Relaxed crystal structures

Nb3TcO10 (I4/mmm), relaxed in r2SCAN:
{"group": "I4/mmm", "cell": {"a": 20.309, "c": 3.757}, "sites": [["Tc", "8i", 0.129, 0, 0], ["Nb", "16l", 0.2642, 0.1334, 0], ["Nb", "8i", 0.3998, 0, 0], ["O", "8h", 0.0671, 0.0671, 0], ["O", "8j", 0.3654, 0.5, 0], ["O", "16l", 0.2047, 0.0689, 0], ["O", "8h", 0.206, 0.206, 0], ["O", "16l", 0.3463, 0.0686, 0], ["O", "16l", 0.3523, 0.2109, 0], ["O", "8j", 0.0663, 0.5, 0]]}

Nb4Tc2O15 (C2/c), relaxed in r2SCAN:
{"group": "C2/c", "cell": {"a": 12.728, "b": 14.489, "c": 5.491, "beta": 103.39}, "sites": [["Tc", "8f", 0.1409, 0.4198, 0.2773], ["Nb", "8f", 0.1391, 0.0809, 0.2636], ["Nb", "8f", 0.142, 0.7464, 0.2649], ["O", "4e", 0, 0.0294, 0.25], ["O", "4e", 0, 0.3816, 0.25], ["O", "4e", 0, 0.7003, 0.25], ["O", "8f", 0.1094, 0.1845, 0.479], ["O", "8f", 0.1105, 0.5182, 0.4774], ["O", "8f", 0.1094, 0.8526, 0.4792], ["O", "8f", 0.2963, 0.141, 0.3774], ["O", "8f", 0.2917, 0.4756, 0.3608], ["O", "8f", 0.2961, 0.8118, 0.3702]]}

Nb5TcO15 (Cc), relaxed in r2SCAN:
{"group": "Cc", "cell": {"a": 12.796, "b": 14.587, "c": 5.526, "beta": 103.74}, "sites": [["Tc", "4a", 0.1452, 0.4211, 0.2756], ["Nb", "4a", 0.8636, 0.4122, 0.2417], ["Nb", "4a", 0.1421, 0.0801, 0.2552], ["Nb", "4a", 0.8629, 0.0809, 0.2422], ["Nb", "4a", 0.1385, 0.7458, 0.2545], ["Nb", "4a", 0.8579, 0.7484, 0.2401], ["O", "4a", 0.0016, 0.033, 0.2491], ["O", "4a", 0.0033, 0.3715, 0.2457], ["O", "4a", -0.0028, 0.7006, 0.2451], ["O", "4a", 0.109, 0.1852, 0.4779], ["O", "4a", 0.89, 0.1849, 0.0257], ["O", "4a", 0.1127, 0.516, 0.4791], ["O", "4a", 0.8909, 0.5175, 0.0194], ["O", "4a", 0.1105, 0.8491, 0.479], ["O", "4a", 0.8907, 0.8531, 0.0259], ["O", "4a", 0.294, 0.1438, 0.371], ["O", "4a", 0.7038, 0.1408, 0.1239], ["O", "4a", 0.2961, 0.4766, 0.3664], ["O", "4a", 0.7059, 0.4767, 0.1271], ["O", "4a", 0.2942, 0.8074, 0.371], ["O", "4a", 0.7034, 0.8162, 0.1344]]}

RuNb3O10 (I4/mmm), relaxed in r2SCAN:
{"group": "I4/mmm", "cell": {"a": 20.262, "c": 3.761}, "sites": [["Ru", "8i", 0.1294, 0, 0], ["Nb", "16l", 0.2641, 0.1331, 0], ["Nb", "8i", 0.4, 0, 0], ["O", "8h", 0.0682, 0.0682, 0], ["O", "8j", 0.3644, 0.5, 0], ["O", "16l", 0.2049, 0.0682, 0], ["O", "8h", 0.206, 0.206, 0], ["O", "16l", 0.3466, 0.0688, 0], ["O", "16l", 0.3524, 0.211, 0], ["O", "8j", 0.0662, 0.5, 0]]}

Nb8Tc2O25 (I-4), relaxed in r2SCAN:
{"group": "I-4", "cell": {"a": 15.932, "c": 3.776}, "sites": [["Tc", "2a", 0, 0, 0], ["Tc", "2c", 0, 0.5, 0.25], ["Nb", "8g", 0.2191, 0.0929, 0.0008], ["Nb", "8g", 0.1267, 0.3151, -0.0019], ["O", "2b", 0, 0, 0.5], ["O", "8g", 0.1171, 0.0478, 0.0004], ["O", "8g", 0.251, 0.1105, 0.5011], ["O", "8g", 0.1499, 0.3423, 0.5017], ["O", "8g", 0.1763, 0.212, 0.003], ["O", "8g", 0.0171, 0.2796, 0.0004], ["O", "8g", 0.0738, 0.444, 0.0048]]}

Nb3TcO10 (C2/m), relaxed in r2SCAN:
{"group": "C2/m", "cell": {"a": 28.635, "b": 3.801, "c": 20.311, "beta": 134.78}, "sites": [["Nb", "4i", 0.0012, 0, 0.4014], ["Nb", "4i", 0.0116, 0, 0.1511], ["Nb", "4i", 0.1254, 0, 0.1171], ["Nb", "4i", 0.1346, 0, 0.8681], ["Nb", "4i", 0.2663, 0, 0.1312], ["Nb", "4i", 0.3984, 0, 0.4015], ["Tc", "4i", 0.14, 0, 0.4133], ["Tc", "4i", 0.2647, 0, 0.4053], ["O", "4i", 0.0628, 0, 0.9926], ["O", "4i", 0.0674, 0, 0.5658], ["O", "4i", 0.0685, 0, 0.72], ["O", "4i", 0.0679, 0, 0.8568], ["O", "4i", 0.0703, 0, 0.4157], ["O", "4i", 0.074, 0, 0.2855], ["O", "4i", 0.0756, 0, 0.1479], ["O", "4i", 0.2052, 0, 0.4123], ["O", "4i", 0.2059, 0, 0.0002], ["O", "4i", 0.2092, 0, 0.1409], ["O", "4i", 0.2104, 0, 0.8582], ["O", "4i", 0.2129, 0, 0.5595], ["O", "4i", 0.216, 0, 0.2898], ["O", "4i", 0.3443, 0, 0.4162], ["O", "4i", 0.3453, 0, 0.5527], ["O", "4i", 0.3467, 0, 0.2799], ["O", "4i", 0.3513, 0, 0.1417], ["O", "4i", 0.3561, 0, 0.8569], ["O", "4i", 0.4981, 0, 0.5651], ["O", "4i", 0.4999, 0, 0.1457]]}

AlNb2O6 (P42/mnm), relaxed in PBEsol:
{"group": "P4_2/mnm", "cell": {"a": 4.634, "c": 8.947}, "sites": [["Al", "2a", 0, 0, 0], ["Nb", "4e", 0, 0, 0.339], ["O", "4f", 0.2865, 0.2865, 0], ["O", "8j", 0.3047, 0.3047, 0.3397]]}

La4Nb6O19 (I23), relaxed in r2SCAN:
{"group": "I23", "cell": {"a": 9.114}, "sites": [["La", "8c", 0.1564, 0.1564, 0.1564], ["Nb", "12e", 0.3482, 0.5, 0], ["O", "12d", 0.3342, 0, 0], ["O", "24f", 0.3228, 0.2898, 0.9599], ["O", "2a", 0, 0, 0]]}

Nb4Tc2O15 (P-1), relaxed in r2SCAN:
{"group": "P-1", "cell": {"a": 5.485, "b": 9.586, "c": 9.813, "alpha": 97.69, "beta": 99.8, "gamma": 99.02}, "sites": [["Nb", "2i", 0.2358, 0.1211, 0.1087], ["Nb", "2i", 0.2418, 0.778, 0.4392], ["Nb", "2i", 0.2534, 0.3862, 0.4023], ["Nb", "2i", 0.2609, 0.0471, 0.7312], ["Tc", "2i", 0.2274, 0.4436, 0.7844], ["Tc", "2i", 0.2795, 0.7277, 0.0631], ["O", "2i", 0.0235, 0.5807, 0.7098], ["O", "2i", 0.0247, 0.9096, 0.3677], ["O", "2i", 0.0364, 0.2462, 0.0355], ["O", "2i", 0.1132, 0.6748, 0.2276], ["O", "2i", 0.1262, 0.3481, 0.5643], ["O", "2i", 0.1294, 0.0103, 0.8947], ["O", "2i", 0.243, 0.5327, 0.9588], ["O", "2i", 0.2455, 0.8637, 0.6293], ["O", "2i", 0.2628, 0.204, 0.3009], ["O", "2i", 0.3693, 0.9353, 0.1512], ["O", "2i", 0.3713, 0.6026, 0.4818], ["O", "2i", 0.3778, 0.2792, 0.8244], ["O", "2i", 0.4619, 0.7913, 0.9225], ["O", "2i", 0.4701, 0.1294, 0.595], ["O", "2i", 0.4958, 0.5312, 0.7377]]}

LaNbO3 (Pnma), relaxed in r2SCAN:
{"group": "Pnma", "cell": {"a": 5.972, "b": 8.012, "c": 5.637}, "sites": [["La", "4c", 0.0735, 0.25, 0.978], ["Nb", "4b", 0, 0, 0.5], ["O", "4c", 0.4723, 0.25, 0.1087], ["O", "8d", 0.2931, 0.0467, 0.6906]]}
